Relaxed crystal structures

CuZnMnO4 (Imma), relaxed in r2SCAN+U:
{"group": "Imma", "cell": {"a": 5.731, "b": 5.623, "c": 8.928}, "sites": [["Zn", "4e", 0, 0.25, 0.0997], ["Cu", "4b", 0, 0, 0.5], ["Mn", "4d", 0.25, 0.25, 0.75], ["O", "8h", 0, 0.9758, 0.2383], ["O", "8i", 0.2709, 0.25, 0.9641]]}

LiCuMnO4 (Imma), relaxed in r2SCAN+U:
{"group": "Imma", "cell": {"a": 5.724, "b": 5.802, "c": 8.201}, "sites": [["Li", "4e", 0, 0.25, 0.1206], ["Cu", "4b", 0, 0, 0.5], ["Mn", "4d", 0.25, 0.25, 0.75], ["O", "8h", 0, 0.9689, 0.2566], ["O", "8i", 0.2692, 0.25, 0.9797]]}

Li3Cu3Mn2O10 (C2/m), relaxed in r2SCAN+U:
{"group": "C2/m", "cell": {"a": 4.966, "b": 14.318, "c": 5.117, "beta": 109.03}, "sites": [["Cu", "2a", 0, 0, 0], ["Cu", "4g", 0, 0.4006, 0], ["Mn", "4g", 0, 0.2007, 0], ["Li", "2d", 0, 0.5, 0.5], ["Li", "4h", 0, 0.1157, 0.5], ["O", "4i", 0.7385, 0, 0.2264], ["O", "8j", 0.2275, 0.103, 0.2156], ["O", "8j", 0.7445, 0.2016, 0.2042]]}

Na3Cu3Mn2O10 (Cm), relaxed in r2SCAN+U:
{"group": "Cm", "cell": {"a": 4.986, "b": 14.469, "c": 5.797, "beta": 105.31}, "sites": [["Cu", "2a", 0, 0, 0], ["Cu", "4b", 0.0041, 0.4012, 0.0078], ["Mn", "4b", 0.0092, 0.1993, 0.0175], ["Na", "2a", 0.1985, 0, 0.5139], ["Na", "4b", 0.7841, 0.1763, 0.5017], ["O", "2a", 0.3918, 0, 0.1877], ["O", "2a", 0.6071, 0, 0.8199], ["O", "4b", 0.9032, 0.1028, 0.1926], ["O", "4b", 0.1073, 0.1056, 0.8249], ["O", "4b", 0.3895, 0.2054, 0.1985], ["O", "4b", 0.628, 0.2052, 0.8359]]}

NaCuMn2O6 (R3), relaxed in r2SCAN+U:
{"group": "R3", "cell": {"a": 4.958, "c": 17.022}, "sites": [["Cu", "3a", 0, 0, 0], ["Mn", "3a", 0, 0, 0.3424], ["Mn", "3a", 0, 0, 0.6719], ["Na", "3a", 0, 0, 0.1693], ["O", "9b", 0.3383, 0.0037, 0.0635], ["O", "9b", 0.6448, -0.0051, 0.9471]]}

K3Cu3Mn2O10 (Cm), relaxed in r2SCAN+U:
{"group": "Cm", "cell": {"a": 5.041, "b": 14.571, "c": 6.452, "beta": 103.87}, "sites": [["Cu", "2a", 0, 0, 0], ["Cu", "4b", -0.0004, 0.4012, 0.0033], ["Mn", "4b", -0.0006, 0.1996, 0.0092], ["K", "2a", 0.1968, 0, 0.5093], ["K", "4b", 0.7596, 0.1698, 0.4985], ["O", "2a", 0.3881, 0, 0.1658], ["O", "2a", 0.6161, 0, 0.8365], ["O", "4b", 0.8916, 0.103, 0.1653], ["O", "4b", 0.1102, 0.1058, 0.8428], ["O", "4b", 0.3697, 0.2051, 0.1694], ["O", "4b", 0.622, 0.2047, 0.85]]}

Ag3Cu3Mn2O10 (P-1), relaxed in r2SCAN+U:
{"group": "P-1", "cell": {"a": 5.008, "b": 7.75, "c": 6.992, "alpha": 118.14, "beta": 76.85, "gamma": 108.96}, "sites": [["Cu", "1a", 0, 0, 0], ["Cu", "2i", 0.5987, 0.1932, -0.005], ["Mn", "2i", 0.2087, 0.4028, -0.0005], ["Ag", "1b", 0, 0, 0.5], ["Ag", "2i", 0.1975, 0.3979, 0.4998], ["O", "2i", 0.6473, 0.0684, 0.1641], ["O", "2i", 0.2466, 0.2739, 0.1621], ["O", "2i", 0.0331, 0.8562, 0.1634], ["O", "2i", 0.8587, 0.4726, 0.1606], ["O", "2i", 0.4509, 0.6542, 0.1602]]}

Ag3Cu3Mn2O10 (C2/m), relaxed in r2SCAN+U:
{"group": "C2/m", "cell": {"a": 5.017, "b": 14.565, "c": 6.362, "beta": 104.84}, "sites": [["Cu", "2a", 0, 0, 0], ["Cu", "4g", 0, 0.399, 0], ["Mn", "4g", 0, 0.203, 0], ["Ag", "2d", 0, 0.5, 0.5], ["Ag", "4h", 0, 0.1081, 0.5], ["O", "4i", 0.3881, 0, 0.1646], ["O", "8j", 0.8935, 0.1043, 0.1629], ["O", "8j", 0.3783, 0.2036, 0.1593]]}
